Relaxed crystal structures

Sc5Zr3N8 (R-3m), relaxed in r2SCAN:
{"group": "R-3m", "cell": {"a": 6.407, "c": 15.688}, "sites": [["Sc", "3a", 0, 0, 0], ["Sc", "3b", 0, 0, 0.5], ["Sc", "9d", 0.5, 0, 0.5], ["Zr", "9e", 0.5, 0, 0], ["N", "6c", 0, 0, 0.25], ["N", "18h", 0.1663, 0.8337, 0.5837]]}
